Relaxed structures from a DFT study of these cases, among others:
- tricarbonyl(trimethylenemethane)ruthenium adsorbed on a full inhibitor layer of 1,2,4-triazole (bound by triazole → C2H3N3*; 3.8 per nm²) on bare Ru(0001)
- the reaction Ru(tmm)(CO)3 → Ru(tmm)(CO)2* + CO* (Ru(tmm)(CO)3 = tricarbonyl(trimethylenemethane)ruthenium) at a full inhibitor layer of 1,2,4-triazole (bound by triazole → C2H3N3*; 3.8 per nm²) on bare Ru(0001)
- the reaction Ru(tmm)(CO)3 → C7H5O3Ru* + H* (by C-H scission; Ru(tmm)(CO)3 = tricarbonyl(trimethylenemethane)ruthenium) at a full inhibitor layer of 1,2,4-triazole (bound by triazole → C2H3N3*; 3.8 per nm²) on bare Ru(0001)
- the reaction [C2H3N3]* + Ru(tmm)(CO)3 → [C2H3N3]Ru(tmm)(CO)2* + CO (Ru(tmm)(CO)3 = tricarbonyl(trimethylenemethane)ruthenium) at a full inhibitor layer of 1,2,4-triazole (bound by triazole → C2H3N3*; 3.8 per nm²) on bare Ru(0001)
- tricarbonyl(trimethylenemethane)ruthenium adsorbed on a full inhibitor layer of 1,2,4-triazole (bound by triazole → C2H3N3*; 3.8 per nm²), less one molecule per cell, on bare Ru(0001)
- the reaction Ru(tmm)(CO)3 → C7H5O3Ru* + H* (by C-H scission; Ru(tmm)(CO)3 = tricarbonyl(trimethylenemethane)ruthenium) at a full inhibitor layer of 1,2,4-triazole (bound by triazole → C2H3N3*; 3.8 per nm²), less one molecule per cell, on bare Ru(0001)
- the reaction Ru(tmm)(CO)3 → Ru(tmm)(CO)2* + CO* (Ru(tmm)(CO)3 = tricarbonyl(trimethylenemethane)ruthenium) at a full inhibitor layer of 1,2,4-triazole (bound by triazole → C2H3N3*; 3.8 per nm²), less one molecule per cell, on bare Ru(0001)
- the reaction [C2H3N3]* + Ru(tmm)(CO)3 → [C2H3N3]Ru(tmm)(CO)2* + CO (Ru(tmm)(CO)3 = tricarbonyl(trimethylenemethane)ruthenium) at a full inhibitor layer of 1,2,4-triazole (bound by triazole → C2H3N3*; 3.8 per nm²), less one molecule per cell, on bare Ru(0001)

They can include metastable forms and reference structures, such as a clean host or a free molecule. Learned potentials proposed many of the starting structures, and made any amorphous part.

A slab (C17H21N15O3Ru101), relaxed in r2SCAN+rVV10 with the first 50 atoms held:
157
Lattice="13.485 0 0 -6.7425 11.6784 0 0 0 27.5" pbc="T T F"
Ru 0 1.557 6
Ru 2.697 1.557 6
Ru 5.394 1.557 6
Ru 8.091 1.557 6
Ru 10.788 1.557 6
Ru -1.349 3.893 6
Ru 1.348 3.893 6
Ru 4.045 3.893 6
Ru 6.742 3.893 6
Ru 9.439 3.893 6
Ru -2.697 6.229 6
Ru 0 6.229 6
Ru 2.697 6.229 6
Ru 5.394 6.229 6
Ru 8.091 6.229 6
Ru -4.046 8.564 6
Ru -1.349 8.564 6
Ru 1.348 8.564 6
Ru 4.045 8.564 6
Ru 6.742 8.564 6
Ru -5.394 10.9 6
Ru -2.697 10.9 6
Ru 0 10.9 6
Ru 2.697 10.9 6
Ru 5.394 10.9 6
Ru 1.348 0.779 8.126
Ru 4.045 0.779 8.126
Ru 6.742 0.779 8.126
Ru 9.439 0.779 8.126
Ru 12.136 0.779 8.126
Ru 0 3.114 8.126
Ru 2.697 3.114 8.126
Ru 5.394 3.114 8.126
Ru 8.091 3.114 8.126
Ru 10.788 3.114 8.126
Ru -1.349 5.45 8.126
Ru 1.348 5.45 8.126
Ru 4.045 5.45 8.126
Ru 6.742 5.45 8.126
Ru 9.439 5.45 8.126
Ru -2.697 7.786 8.126
Ru 0 7.786 8.126
Ru 2.697 7.786 8.126
Ru 5.394 7.786 8.126
Ru 8.091 7.786 8.126
Ru -4.046 10.121 8.126
Ru -1.349 10.121 8.126
Ru 1.348 10.121 8.126
Ru 4.045 10.121 8.126
Ru 6.742 10.121 8.126
Ru 5.391 1.547 10.241
Ru 0.011 1.562 10.245
Ru 10.769 1.566 10.238
Ru 6.744 3.889 10.237
Ru -2.709 6.234 10.244
Ru 0.003 6.214 10.236
Ru 5.393 6.239 10.226
Ru 8.088 6.239 10.24
Ru 1.386 8.545 10.245
Ru 4.065 8.537 10.241
Ru -1.357 8.553 10.233
Ru -5.392 10.905 10.249
Ru -2.696 10.905 10.235
Ru 0.003 10.902 10.215
Ru 2.697 10.91 10.247
Ru 5.396 10.901 10.224
Ru 2.694 1.562 10.252
Ru 8.089 1.56 10.253
Ru -1.361 3.875 10.259
Ru 1.339 3.905 10.251
Ru 4.036 3.892 10.257
Ru 9.454 3.883 10.273
Ru 2.696 6.216 10.258
Ru -4.044 8.555 10.251
Ru 6.743 8.561 10.266
Ru 0.056 7.836 12.235
Ru -1.367 10.115 12.248
Ru 1.316 0.738 12.302
Ru 6.723 0.741 12.315
Ru 9.423 0.721 12.339
Ru 4.038 0.765 12.3
Ru 12.1 0.809 12.262
Ru 0.006 3.104 12.292
Ru 5.448 3.115 12.272
Ru 8.038 3.141 12.304
Ru -1.267 5.426 12.329
Ru 9.417 5.439 12.303
Ru 4.042 5.456 12.299
Ru 6.705 5.468 12.271
Ru 8.131 7.753 12.349
Ru -4.076 10.136 12.301
Ru 1.347 10.117 12.251
Ru 4.057 10.099 12.256
Ru 6.766 10.183 12.293
Ru 10.729 3.129 12.389
Ru 2.717 3.158 12.404
Ru 2.693 7.765 12.364
Ru 5.411 7.828 12.379
Ru -2.615 7.891 12.366
Ru 1.358 5.396 12.458
H -2.463 6.35 13.231
C 3.183 2.306 14.043
C -0.114 5.569 14.029
N -1.939 9.061 14.104
H -0.599 2.894 14.175
N 6.509 3.089 14.194
N 0.28 8.548 14.217
N -6.201 11.369 14.195
N 9.304 0.079 14.326
N 6.604 0.745 14.318
N 12.084 0.868 14.304
N 6.36 5.37 14.288
N 2.466 7.8 14.319
N 5.455 8.137 14.326
N 4.07 10.024 14.305
N -4.188 10.228 14.313
N 10.439 3.261 14.363
N 9.343 5.338 14.364
H -0.125 6.568 14.436
N 8.44 7.451 14.4
O 3.702 1.307 14.5
H -2.762 9.522 14.574
H 11.402 1.431 14.817
H 6.156 6.228 14.808
C -0.813 9.011 14.795
C 13.05 0.293 14.919
H 8.568 0.512 14.88
C 6.535 1.87 14.893
C 6.367 4.235 14.902
C 1.453 8.26 14.914
C 4.78 9.024 14.945
C -5.147 10.794 14.902
C 0.058 3.262 14.979
Ru 2.18 4.006 14.993
C 9.913 4.242 14.987
C 8.923 6.415 15.031
H 8.167 8.218 15.003
C 3.229 10.818 14.954
C 0.1 4.668 15.136
C 3.527 5.234 15.51
H -0.787 9.366 15.828
H -0.063 2.634 15.854
H 13.128 0.29 16.009
H 6.482 1.963 15.989
H 6.238 4.173 15.985
H 1.42 8.424 16.002
H 4.723 9.026 16.044
H 3.083 10.672 16.028
H -5.194 10.882 15.998
H 9.891 4.265 16.088
H 8.991 6.417 16.123
O 4.161 5.953 16.153
C 0.772 5.125 16.304
H 0.98 6.182 16.409
C 2.533 2.935 16.474
H 0.652 4.577 17.232
O 2.762 2.268 17.382

A slab (C17H21N15O3Ru101), relaxed in r2SCAN+rVV10 with the first 50 atoms held:
157
Lattice="13.485 0 0 -6.7425 11.6784 0 0 0 27.5" pbc="T T F"
Ru 0 1.557 6
Ru 2.697 1.557 6
Ru 5.394 1.557 6
Ru 8.091 1.557 6
Ru 10.788 1.557 6
Ru -1.349 3.893 6
Ru 1.348 3.893 6
Ru 4.045 3.893 6
Ru 6.742 3.893 6
Ru 9.439 3.893 6
Ru -2.697 6.229 6
Ru 0 6.229 6
Ru 2.697 6.229 6
Ru 5.394 6.229 6
Ru 8.091 6.229 6
Ru -4.046 8.564 6
Ru -1.349 8.564 6
Ru 1.348 8.564 6
Ru 4.045 8.564 6
Ru 6.742 8.564 6
Ru -5.394 10.9 6
Ru -2.697 10.9 6
Ru 0 10.9 6
Ru 2.697 10.9 6
Ru 5.394 10.9 6
Ru 1.348 0.779 8.126
Ru 4.045 0.779 8.126
Ru 6.742 0.779 8.126
Ru 9.439 0.779 8.126
Ru 12.136 0.779 8.126
Ru 0 3.114 8.126
Ru 2.697 3.114 8.126
Ru 5.394 3.114 8.126
Ru 8.091 3.114 8.126
Ru 10.788 3.114 8.126
Ru -1.349 5.45 8.126
Ru 1.348 5.45 8.126
Ru 4.045 5.45 8.126
Ru 6.742 5.45 8.126
Ru 9.439 5.45 8.126
Ru -2.697 7.786 8.126
Ru 0 7.786 8.126
Ru 2.697 7.786 8.126
Ru 5.394 7.786 8.126
Ru 8.091 7.786 8.126
Ru -4.046 10.121 8.126
Ru -1.349 10.121 8.126
Ru 1.348 10.121 8.126
Ru 4.045 10.121 8.126
Ru 6.742 10.121 8.126
Ru 2.702 1.56 10.249
Ru 10.779 1.556 10.248
Ru 1.336 3.9 10.238
Ru 6.744 3.893 10.236
Ru -2.707 6.232 10.227
Ru -0.004 6.211 10.212
Ru 5.386 6.241 10.224
Ru 8.088 6.243 10.227
Ru -4.05 8.571 10.23
Ru -1.349 8.561 10.24
Ru 0.007 10.897 10.227
Ru 5.4 10.911 10.235
Ru 0.014 1.566 10.251
Ru 5.405 1.552 10.255
Ru 8.092 1.557 10.261
Ru -1.357 3.877 10.257
Ru 4.046 3.889 10.257
Ru 9.456 3.879 10.262
Ru 2.701 6.219 10.258
Ru 4.055 8.544 10.253
Ru 1.372 8.552 10.272
Ru 6.732 8.555 10.266
Ru -5.377 10.9 10.263
Ru -2.698 10.9 10.25
Ru 2.685 10.904 10.255
Ru 1.336 0.735 12.303
Ru 4.06 0.771 12.306
Ru 6.761 0.76 12.342
Ru 12.163 0.832 12.288
Ru 0.017 3.114 12.302
Ru 5.457 3.144 12.289
Ru 8.033 3.161 12.305
Ru 9.427 5.436 12.276
Ru -1.311 5.451 12.335
Ru 4.035 5.455 12.312
Ru 6.72 5.501 12.261
Ru 0.013 7.738 12.251
Ru -2.687 7.842 12.278
Ru 8.149 7.773 12.333
Ru -4.029 10.132 12.346
Ru -1.35 10.119 12.279
Ru 1.3 10.082 12.319
Ru 4.065 10.144 12.263
Ru 6.765 10.125 12.271
Ru 9.449 0.736 12.353
Ru 2.717 3.141 12.384
Ru 10.734 3.135 12.379
Ru 1.405 5.421 12.389
Ru 2.703 7.797 12.384
Ru 5.398 7.841 12.388
H -2.292 6.442 13.333
C 0.008 6.014 13.817
C 3.272 2.415 14.055
N 6.702 3.202 14.181
H -0.67 3.445 14.223
H 0.003 7.097 14.156
N 0.947 0.164 14.301
N 6.775 0.868 14.328
N 12.362 1.104 14.322
N 9.429 5.38 14.346
N 6.507 5.477 14.286
N 8.657 7.544 14.349
N 2.528 7.923 14.323
N 5.564 8.305 14.295
N 0.928 9.625 14.332
N -1.326 10.048 14.306
N 4.202 10.216 14.308
N 9.588 0.386 14.385
N 10.492 3.288 14.369
N -4.052 10.295 14.352
O 3.819 1.461 14.561
H 11.64 1.636 14.817
H 6.312 6.329 14.814
H -2.216 10.183 14.802
C 6.728 1.99 14.897
Ru 2.255 4.206 14.88
C 6.555 4.345 14.896
H 8.581 8.39 14.91
C 4.966 9.246 14.924
C -0.097 0.669 14.976
H 9.041 0.986 14.99
C 0.038 3.798 14.985
C 9.996 4.29 14.982
C 0.275 5.207 15.002
C 9.127 6.505 14.991
C 1.811 8.748 14.959
C -0.239 9.833 14.969
C -4.863 11.06 14.961
C 3.519 11.131 14.997
C 3.699 5.326 15.383
H -0.147 3.29 15.926
H 6.69 2.091 15.993
H 6.451 4.276 15.981
H 5.021 9.305 16.021
H -0.064 0.682 16.07
H 10.007 4.344 16.082
C 1.066 5.635 16.101
O 4.34 6.008 16.06
H 1.445 6.645 16.119
H 9.307 6.562 16.069
H 1.791 8.768 16.061
H -0.262 9.723 16.058
H -4.874 11.133 16.058
H 3.535 11.087 16.09
C 2.429 3.123 16.396
H 0.898 5.171 17.067
O 2.51 2.425 17.306

A slab (C10H15N15Ru100), relaxed in r2SCAN+rVV10 with the first 50 atoms held:
140
Lattice="13.485 0 0 -6.7425 11.6784 0 0 0 25" pbc="T T F"
Ru 0 1.557 6
Ru 2.697 1.557 6
Ru 5.394 1.557 6
Ru 8.091 1.557 6
Ru 10.788 1.557 6
Ru -1.349 3.893 6
Ru 1.348 3.893 6
Ru 4.045 3.893 6
Ru 6.742 3.893 6
Ru 9.439 3.893 6
Ru -2.697 6.229 6
Ru 0 6.229 6
Ru 2.697 6.229 6
Ru 5.394 6.229 6
Ru 8.091 6.229 6
Ru -4.046 8.564 6
Ru -1.349 8.564 6
Ru 1.348 8.564 6
Ru 4.045 8.564 6
Ru 6.742 8.564 6
Ru -5.394 10.9 6
Ru -2.697 10.9 6
Ru 0 10.9 6
Ru 2.697 10.9 6
Ru 5.394 10.9 6
Ru 1.348 0.779 8.126
Ru 4.045 0.779 8.126
Ru 6.742 0.779 8.126
Ru 9.439 0.779 8.126
Ru 12.136 0.779 8.126
Ru 0 3.114 8.126
Ru 2.697 3.114 8.126
Ru 5.394 3.114 8.126
Ru 8.091 3.114 8.126
Ru 10.788 3.114 8.126
Ru -1.349 5.45 8.126
Ru 1.348 5.45 8.126
Ru 4.045 5.45 8.126
Ru 6.742 5.45 8.126
Ru 9.439 5.45 8.126
Ru -2.697 7.786 8.126
Ru 0 7.786 8.126
Ru 2.697 7.786 8.126
Ru 5.394 7.786 8.126
Ru 8.091 7.786 8.126
Ru -4.046 10.121 8.126
Ru -1.349 10.121 8.126
Ru 1.348 10.121 8.126
Ru 4.045 10.121 8.126
Ru 6.742 10.121 8.126
Ru -0.002 1.576 10.244
Ru 2.707 1.571 10.239
Ru 6.741 3.894 10.24
Ru -2.697 6.227 10.244
Ru 2.696 6.224 10.242
Ru 5.387 6.237 10.214
Ru 8.082 6.245 10.233
Ru -4.04 8.575 10.242
Ru -1.349 8.555 10.243
Ru 1.365 8.555 10.249
Ru 4.061 8.553 10.237
Ru -2.714 10.906 10.236
Ru 0.003 10.89 10.233
Ru 5.393 10.916 10.243
Ru 5.404 1.551 10.262
Ru 8.085 1.562 10.268
Ru 10.781 1.557 10.255
Ru -1.357 3.885 10.268
Ru 1.34 3.892 10.259
Ru 4.037 3.89 10.258
Ru 9.436 3.879 10.265
Ru -0.007 6.218 10.251
Ru 6.737 8.558 10.257
Ru -5.384 10.89 10.253
Ru 2.676 10.907 10.265
Ru 6.743 0.742 12.346
Ru 1.364 0.779 12.277
Ru 4.047 0.817 12.281
Ru 12.173 0.831 12.297
Ru 2.705 3.13 12.294
Ru 5.397 3.111 12.313
Ru 8.006 3.15 12.329
Ru 1.333 5.422 12.297
Ru 4.027 5.428 12.279
Ru -1.329 5.481 12.29
Ru 6.697 5.493 12.277
Ru 9.424 5.46 12.269
Ru 2.699 7.731 12.313
Ru -2.663 7.774 12.272
Ru 0.018 7.792 12.299
Ru 8.146 7.787 12.332
Ru -1.39 10.117 12.283
Ru 1.318 10.06 12.311
Ru 4.04 10.129 12.268
Ru 6.742 10.138 12.266
Ru 9.453 0.75 12.356
Ru -0.002 3.088 12.37
Ru 10.716 3.169 12.368
Ru 5.394 7.843 12.372
Ru -4.069 10.179 12.372
N -0.635 1.984 14.141
N 6.644 3.162 14.2
N 0.578 8.798 14.191
N 1.164 0.586 14.323
N 6.686 0.811 14.343
N 6.414 5.442 14.308
N 9.501 5.505 14.328
N 2.53 7.493 14.276
N 5.497 8.246 14.311
N -1.437 9.865 14.318
N 4.155 10.176 14.321
N 9.68 0.446 14.396
N 10.597 3.438 14.361
N 8.606 7.62 14.352
N -4.136 10.433 14.378
H 12.058 2.436 14.634
H 6.201 6.296 14.828
C 0.161 1.223 14.886
C 6.649 1.938 14.909
C 6.451 4.302 14.912
C 1.576 8.073 14.87
H 8.49 8.459 14.912
C 4.903 9.187 14.938
C -0.45 9.301 14.918
H -2.255 10.159 14.855
H 9.28 1.144 15.011
C 10.114 4.448 14.97
C 9.148 6.613 14.981
C 3.576 11.163 15.008
C -4.817 11.314 14.99
H -0.04 1.097 15.954
H 6.619 2.041 16.006
H 6.302 4.224 15.992
H 1.457 8.028 15.963
H -0.423 9.201 16.006
H 4.948 9.248 16.036
H 10.177 4.535 16.066
H 9.339 6.673 16.057
H 3.649 11.155 16.099
H -4.844 11.374 16.089

A slab (C17H21N15O3Ru101), relaxed in r2SCAN+rVV10 with the first 50 atoms held:
157
Lattice="13.485 0 0 -6.7425 11.6784 0 0 0 27.5" pbc="T T F"
Ru 0 1.557 6
Ru 2.697 1.557 6
Ru 5.394 1.557 6
Ru 8.091 1.557 6
Ru 10.788 1.557 6
Ru -1.349 3.893 6
Ru 1.348 3.893 6
Ru 4.045 3.893 6
Ru 6.742 3.893 6
Ru 9.439 3.893 6
Ru -2.697 6.229 6
Ru 0 6.229 6
Ru 2.697 6.229 6
Ru 5.394 6.229 6
Ru 8.091 6.229 6
Ru -4.046 8.564 6
Ru -1.349 8.564 6
Ru 1.348 8.564 6
Ru 4.045 8.564 6
Ru 6.742 8.564 6
Ru -5.394 10.9 6
Ru -2.697 10.9 6
Ru 0 10.9 6
Ru 2.697 10.9 6
Ru 5.394 10.9 6
Ru 1.348 0.779 8.126
Ru 4.045 0.779 8.126
Ru 6.742 0.779 8.126
Ru 9.439 0.779 8.126
Ru 12.136 0.779 8.126
Ru 0 3.114 8.126
Ru 2.697 3.114 8.126
Ru 5.394 3.114 8.126
Ru 8.091 3.114 8.126
Ru 10.788 3.114 8.126
Ru -1.349 5.45 8.126
Ru 1.348 5.45 8.126
Ru 4.045 5.45 8.126
Ru 6.742 5.45 8.126
Ru 9.439 5.45 8.126
Ru -2.697 7.786 8.126
Ru 0 7.786 8.126
Ru 2.697 7.786 8.126
Ru 5.394 7.786 8.126
Ru 8.091 7.786 8.126
Ru -4.046 10.121 8.126
Ru -1.349 10.121 8.126
Ru 1.348 10.121 8.126
Ru 4.045 10.121 8.126
Ru 6.742 10.121 8.126
Ru 0 1.559 10.242
Ru 10.785 1.566 10.238
Ru 1.348 3.884 10.25
Ru 4.023 3.899 10.24
Ru 6.741 3.904 10.243
Ru -2.691 6.229 10.224
Ru -0.007 6.232 10.232
Ru 5.393 6.235 10.24
Ru 8.098 6.244 10.245
Ru 2.704 6.255 10.247
Ru -4.048 8.573 10.244
Ru -1.351 8.567 10.231
Ru 4.055 8.556 10.237
Ru -2.698 10.895 10.204
Ru -0.021 10.91 10.245
Ru 2.687 10.898 10.248
Ru 5.397 10.895 10.237
Ru 5.391 1.536 10.257
Ru 8.077 1.55 10.267
Ru 2.705 1.563 10.265
Ru -1.348 3.872 10.251
Ru 9.452 3.875 10.255
Ru 1.362 8.564 10.259
Ru 6.743 8.559 10.274
Ru -5.372 10.895 10.27
Ru 9.468 0.722 12.317
Ru 1.364 0.788 12.27
Ru 12.136 0.798 12.278
Ru 0.034 3.138 12.331
Ru 2.69 3.114 12.287
Ru 8.073 3.097 12.315
Ru 5.37 3.164 12.257
Ru -1.344 5.447 12.252
Ru 1.333 5.45 12.25
Ru 9.448 5.408 12.268
Ru 4.045 5.455 12.316
Ru 6.786 5.505 12.279
Ru 8.097 7.728 12.343
Ru -0.006 7.781 12.259
Ru -1.381 10.112 12.342
Ru 1.313 10.13 12.293
Ru 4.03 10.11 12.263
Ru 6.769 10.179 12.313
Ru 6.755 0.886 12.391
Ru 10.775 3.128 12.374
Ru -2.673 7.753 12.407
Ru 2.632 7.76 12.372
Ru 5.342 7.843 12.376
Ru -4.04 10.113 12.351
Ru 4.032 0.801 12.461
N 7.388 1.966 14.066
N 7.513 6.637 14.14
C -0.516 10.463 14.07
C -2.247 7.336 14.172
N 9.495 0.323 14.338
N 12.248 0.841 14.312
C 3.635 1.259 14.308
N 5.625 3.494 14.294
N 9.257 5.156 14.311
N 1.176 5.504 14.308
N 2.115 7.646 14.271
N 3.931 10.044 14.311
N -4.161 10.211 14.348
N 7.086 10.859 14.303
N 10.691 3.309 14.372
N 0.196 3.439 14.378
N 4.248 5.309 14.371
N 5.228 8.102 14.359
O 0.615 10.176 14.446
H 6.746 7.114 14.645
C 6.755 2.886 14.729
H 8.862 0.958 14.833
H 11.647 1.503 14.813
C 8.311 5.866 14.882
H 3.913 6.087 14.93
C 1.556 6.69 14.907
Ru -2.267 11.013 14.878
C 13.047 0.064 14.963
O 3.126 2.108 14.974
H -0.243 2.762 14.987
C 10.019 4.198 14.982
C 0.62 4.51 14.993
C 5.047 4.491 14.979
C 4.577 9.018 14.962
C -5.239 10.516 14.962
C 3.247 10.981 14.97
O -1.968 7.004 15.254
H 7.142 3.21 15.709
H 13.163 0.15 16.048
H 5.285 4.611 16.04
H 8.146 5.791 15.961
H 1.362 6.766 15.987
H -5.266 10.637 16.046
H 3.111 10.872 16.049
H 6.921 0.1 16.087
H 9.978 4.252 16.08
H 0.519 4.605 16.077
H 4.523 9.046 16.061
C 5.879 0.34 16.256
H 5.644 1.388 16.402
H -0.599 9.282 16.357
C -1.583 9.696 16.534
H -2.348 8.999 16.852
C -1.731 11.072 16.883
C -3.083 11.503 16.909
H 3.422 0.875 17.02
H -3.822 10.791 17.254

A slab (C16H21N15O2Ru101), relaxed in r2SCAN+rVV10 with the first 50 atoms held:
155
Lattice="13.485 0 0 -6.7425 11.6784 0 0 0 27.5" pbc="T T F"
Ru 0 1.557 6
Ru 2.697 1.557 6
Ru 5.394 1.557 6
Ru 8.091 1.557 6
Ru 10.788 1.557 6
Ru -1.349 3.893 6
Ru 1.348 3.893 6
Ru 4.045 3.893 6
Ru 6.742 3.893 6
Ru 9.439 3.893 6
Ru -2.697 6.229 6
Ru 0 6.229 6
Ru 2.697 6.229 6
Ru 5.394 6.229 6
Ru 8.091 6.229 6
Ru -4.046 8.564 6
Ru -1.349 8.564 6
Ru 1.348 8.564 6
Ru 4.045 8.564 6
Ru 6.742 8.564 6
Ru -5.394 10.9 6
Ru -2.697 10.9 6
Ru 0 10.9 6
Ru 2.697 10.9 6
Ru 5.394 10.9 6
Ru 1.348 0.779 8.126
Ru 4.045 0.779 8.126
Ru 6.742 0.779 8.126
Ru 9.439 0.779 8.126
Ru 12.136 0.779 8.126
Ru 0 3.114 8.126
Ru 2.697 3.114 8.126
Ru 5.394 3.114 8.126
Ru 8.091 3.114 8.126
Ru 10.788 3.114 8.126
Ru -1.349 5.45 8.126
Ru 1.348 5.45 8.126
Ru 4.045 5.45 8.126
Ru 6.742 5.45 8.126
Ru 9.439 5.45 8.126
Ru -2.697 7.786 8.126
Ru 0 7.786 8.126
Ru 2.697 7.786 8.126
Ru 5.394 7.786 8.126
Ru 8.091 7.786 8.126
Ru -4.046 10.121 8.126
Ru -1.349 10.121 8.126
Ru 1.348 10.121 8.126
Ru 4.045 10.121 8.126
Ru 6.742 10.121 8.126
Ru -0.002 1.56 10.244
Ru 10.784 1.569 10.239
Ru -1.358 3.874 10.247
Ru 1.342 3.888 10.248
Ru 4.022 3.895 10.235
Ru -2.695 6.234 10.245
Ru -0.001 6.229 10.242
Ru 5.395 6.24 10.238
Ru -4.045 8.566 10.242
Ru -1.36 8.567 10.248
Ru 1.36 8.562 10.245
Ru 4.058 8.551 10.245
Ru -2.694 10.909 10.211
Ru -0.016 10.909 10.234
Ru 2.691 10.897 10.246
Ru 5.399 10.897 10.238
Ru 5.388 1.526 10.259
Ru 2.705 1.563 10.26
Ru 8.079 1.552 10.271
Ru 6.743 3.896 10.25
Ru 9.455 3.879 10.269
Ru 8.095 6.243 10.255
Ru 2.702 6.257 10.251
Ru 6.741 8.561 10.271
Ru -5.373 10.895 10.266
Ru 9.467 0.716 12.318
Ru 1.366 0.783 12.273
Ru 12.134 0.808 12.282
Ru 0.035 3.136 12.333
Ru 2.689 3.119 12.273
Ru 8.074 3.097 12.322
Ru 5.365 3.151 12.259
Ru 1.335 5.446 12.255
Ru 9.458 5.444 12.281
Ru -1.357 5.488 12.259
Ru 4.05 5.452 12.311
Ru 6.764 5.463 12.256
Ru 8.107 7.728 12.35
Ru -2.675 7.768 12.285
Ru -0.04 7.767 12.264
Ru -4.036 10.106 12.347
Ru -1.369 10.097 12.326
Ru 1.316 10.123 12.281
Ru 4.036 10.107 12.265
Ru 6.773 10.182 12.31
Ru 6.757 0.88 12.388
Ru 10.774 3.145 12.396
Ru 2.632 7.758 12.385
Ru 5.361 7.839 12.4
Ru 4.014 0.802 12.554
N 7.344 1.893 14.093
C -0.493 10.267 14.102
N 9.487 0.313 14.336
N 12.254 0.859 14.319
C 3.674 1.286 14.333
N 5.666 3.517 14.284
N 9.367 5.319 14.337
N 1.209 5.482 14.313
N 7.856 7.057 14.311
N 2.207 7.596 14.301
N 3.949 10.049 14.313
N -4.16 10.127 14.348
N 7.136 10.92 14.285
N 0.297 3.384 14.38
N 10.666 3.36 14.379
N 4.306 5.343 14.363
N 5.274 8.126 14.37
O 0.678 10.027 14.392
C 6.75 2.84 14.748
H 8.831 0.933 14.824
H 11.656 1.515 14.828
H 7.083 7.506 14.818
H 4.013 6.147 14.909
C 1.652 6.64 14.931
Ru -2.209 10.645 14.922
C 13.083 0.103 14.958
H -0.052 2.661 14.994
C 10.041 4.289 14.987
C 0.735 4.448 15
C 5.118 4.531 14.964
C 8.516 6.128 14.965
C 4.609 9.037 14.968
C -5.219 10.502 14.957
C 3.253 10.98 14.971
O 3.319 1.915 15.264
H 7.125 3.137 15.741
H 13.207 0.184 16.043
H 5.386 4.669 16.015
H 8.342 5.987 16.036
H 1.513 6.682 16.023
H -5.253 10.608 16.043
H 9.996 4.323 16.086
H 0.722 4.498 16.091
H 4.555 9.07 16.067
H 3.119 10.871 16.05
H -0.538 8.843 16.24
H 0.229 11.379 16.16
C -0.817 11.59 16.334
C -1.527 9.241 16.439
H 5.672 0.949 16.525
H -2.279 8.519 16.74
C -1.67 10.593 16.906
C -3.024 11.013 16.974
H 3.48 0.376 17.151
H -3.762 10.274 17.262
